Relaxed structures: P213 FeSi(110) on Cmc21 Rb2S3(100)

3 cells of FeSi(110) on 1 of Rb2S3(100), with [1-11] along [001]; the film is strained by +0.3% and −3.8% in the plane and +1.4% along its normal. The learned potential PET-MAD placed the film on the substrate, for up to three pairs of terminations. DFT then relaxed up to 6 Å on each side of the interface, with the rest of the substrate held and the rest of the film rigid, and the same atoms of each slab alone.

The strained slab of P213 FeSi(110) alone (96 Fe and 96 Si atoms), relaxed in r2SCAN+rVV10:
192
Lattice="7.6384 0 0 0 10.3684 0 0 0 38.4" pbc="T T F"
Si 3.383 0.058 6.849
Si 5.929 3.514 6.849
Si 0.837 6.97 6.849
Si 7.378 1.484 7.394
Si 2.285 4.94 7.394
Si 4.832 8.396 7.394
Fe 5.121 1.445 7.46
Fe 0.029 4.901 7.46
Fe 2.575 8.357 7.46
Fe 1.407 2.886 8.13
Fe 3.953 6.342 8.13
Fe 6.499 9.799 8.13
Fe 1.476 0.234 8.25
Fe 4.022 3.69 8.25
Fe 6.569 7.146 8.25
Si 3.202 1.703 8.839
Si 5.748 5.159 8.84
Si 0.655 8.615 8.839
Fe 6.547 3.098 9.047
Fe 1.454 6.554 9.047
Fe 4 10.011 9.047
Si 5.753 0.955 9.588
Si 0.661 4.411 9.587
Si 3.207 7.867 9.587
Si 0.687 1.797 9.943
Si 3.233 5.253 9.943
Si 5.779 8.709 9.943
Fe 2.572 3.186 10.53
Si 4.823 3.234 10.513
Fe 5.118 6.642 10.53
Si 7.369 6.69 10.513
Fe 0.026 10.098 10.53
Si 2.277 10.146 10.513
Fe 3.977 1.106 11.254
Fe 6.523 4.562 11.254
Fe 1.431 8.019 11.254
Fe 6.54 1.957 11.427
Fe 1.448 5.413 11.427
Fe 3.994 8.869 11.427
Fe 1.435 1.377 12.117
Si 0.669 3.437 12.107
Fe 3.982 4.833 12.117
Si 3.215 6.893 12.107
Fe 6.528 8.289 12.117
Si 5.761 10.349 12.107
Si 3.218 2.666 12.689
Si 5.764 6.122 12.689
Si 0.672 9.579 12.689
Si 3.232 0.085 13.111
Si 5.778 3.541 13.111
Si 0.686 6.997 13.111
Fe 5.125 1.474 13.683
Si 7.379 1.484 13.671
Fe 0.033 4.93 13.683
Si 2.287 4.94 13.671
Fe 2.579 8.387 13.683
Si 4.833 8.396 13.671
Fe 1.428 2.822 14.393
Fe 3.974 6.278 14.393
Fe 6.521 9.735 14.393
Fe 1.441 0.232 14.543
Fe 3.987 3.688 14.543
Fe 6.533 7.144 14.543
Si 3.217 1.713 15.258
Fe 6.525 3.107 15.263
Si 5.763 5.169 15.258
Fe 1.433 6.563 15.263
Si 0.671 8.626 15.258
Fe 3.979 10.019 15.263
Si 5.764 0.938 15.842
Si 0.672 4.394 15.842
Si 3.218 7.851 15.842
Si 0.686 1.813 16.264
Si 3.232 5.269 16.264
Si 5.778 8.725 16.264
Fe 2.579 3.202 16.836
Si 4.833 3.212 16.824
Fe 5.125 6.659 16.836
Si 7.379 6.668 16.824
Fe 0.033 10.115 16.836
Si 2.287 10.124 16.824
Fe 3.974 1.094 17.547
Fe 6.521 4.55 17.547
Fe 1.428 8.006 17.547
Fe 6.533 1.96 17.696
Fe 1.441 5.416 17.696
Fe 3.987 8.872 17.696
Fe 1.433 1.379 18.416
Si 0.671 3.441 18.411
Fe 3.979 4.835 18.416
Si 3.217 6.897 18.411
Fe 6.525 8.291 18.416
Si 5.763 10.354 18.411
Si 3.218 2.666 18.995
Si 5.764 6.122 18.995
Si 0.672 9.579 18.995
Si 3.232 0.085 19.418
Si 5.778 3.541 19.418
Si 0.686 6.997 19.418
Fe 5.125 1.474 19.989
Si 7.379 1.484 19.977
Fe 0.033 4.93 19.989
Si 2.287 4.94 19.977
Fe 2.579 8.387 19.989
Si 4.833 8.396 19.977
Fe 1.428 2.822 20.7
Fe 3.974 6.278 20.7
Fe 6.521 9.735 20.7
Fe 1.441 0.232 20.849
Fe 3.987 3.688 20.849
Fe 6.533 7.144 20.849
Si 3.217 1.713 21.564
Fe 6.525 3.107 21.569
Si 5.763 5.169 21.564
Fe 1.433 6.563 21.569
Si 0.671 8.626 21.564
Fe 3.979 10.019 21.569
Si 5.764 0.938 22.148
Si 0.672 4.394 22.148
Si 3.218 7.851 22.148
Si 0.686 1.813 22.57
Si 3.232 5.269 22.57
Si 5.778 8.725 22.57
Fe 2.579 3.202 23.142
Si 4.833 3.212 23.13
Fe 5.125 6.659 23.142
Si 7.379 6.668 23.13
Fe 0.033 10.115 23.142
Si 2.287 10.124 23.13
Fe 3.974 1.094 23.853
Fe 6.521 4.55 23.853
Fe 1.428 8.006 23.853
Fe 6.533 1.96 24.003
Fe 1.441 5.416 24.003
Fe 3.987 8.872 24.003
Fe 1.433 1.379 24.722
Si 0.671 3.441 24.717
Fe 3.979 4.835 24.722
Si 3.217 6.897 24.717
Fe 6.525 8.291 24.722
Si 5.763 10.354 24.717
Si 3.218 2.666 25.301
Si 5.764 6.122 25.301
Si 0.672 9.579 25.301
Si 3.232 0.085 25.724
Si 5.778 3.541 25.724
Si 0.686 6.997 25.724
Fe 5.118 1.474 26.291
Si 7.373 1.482 26.274
Fe 0.026 4.93 26.291
Si 2.281 4.938 26.274
Fe 2.572 8.386 26.291
Si 4.827 8.394 26.274
Fe 1.422 2.833 26.976
Fe 3.968 6.289 26.976
Fe 6.514 9.745 26.976
Fe 1.444 0.234 27.142
Fe 3.99 3.69 27.142
Fe 6.536 7.146 27.142
Si 3.226 1.706 27.856
Fe 6.512 3.093 27.859
Si 5.772 5.162 27.856
Fe 1.42 6.549 27.859
Si 0.679 8.618 27.856
Fe 3.966 10.005 27.859
Si 5.737 0.951 28.456
Si 0.644 4.407 28.456
Si 3.191 7.863 28.456
Si 0.7 1.812 28.828
Si 3.246 5.268 28.828
Si 5.793 8.724 28.828
Fe 2.552 3.221 29.355
Fe 5.098 6.677 29.355
Fe 0.005 10.133 29.355
Si 4.844 3.189 29.535
Si 7.39 6.645 29.535
Si 2.298 10.101 29.535
Fe 3.966 1.126 30.103
Fe 6.512 4.582 30.103
Fe 1.42 8.038 30.103
Fe 6.603 1.952 30.27
Fe 1.511 5.408 30.27
Fe 4.057 8.864 30.27
Fe 1.431 1.347 30.934
Fe 3.977 4.803 30.934
Fe 6.523 8.259 30.934
Si 0.638 3.425 30.954
Si 3.185 6.881 30.954
Si 5.731 10.337 30.954
Si 3.121 2.766 31.516
Si 5.668 6.222 31.516
Si 0.575 9.678 31.516
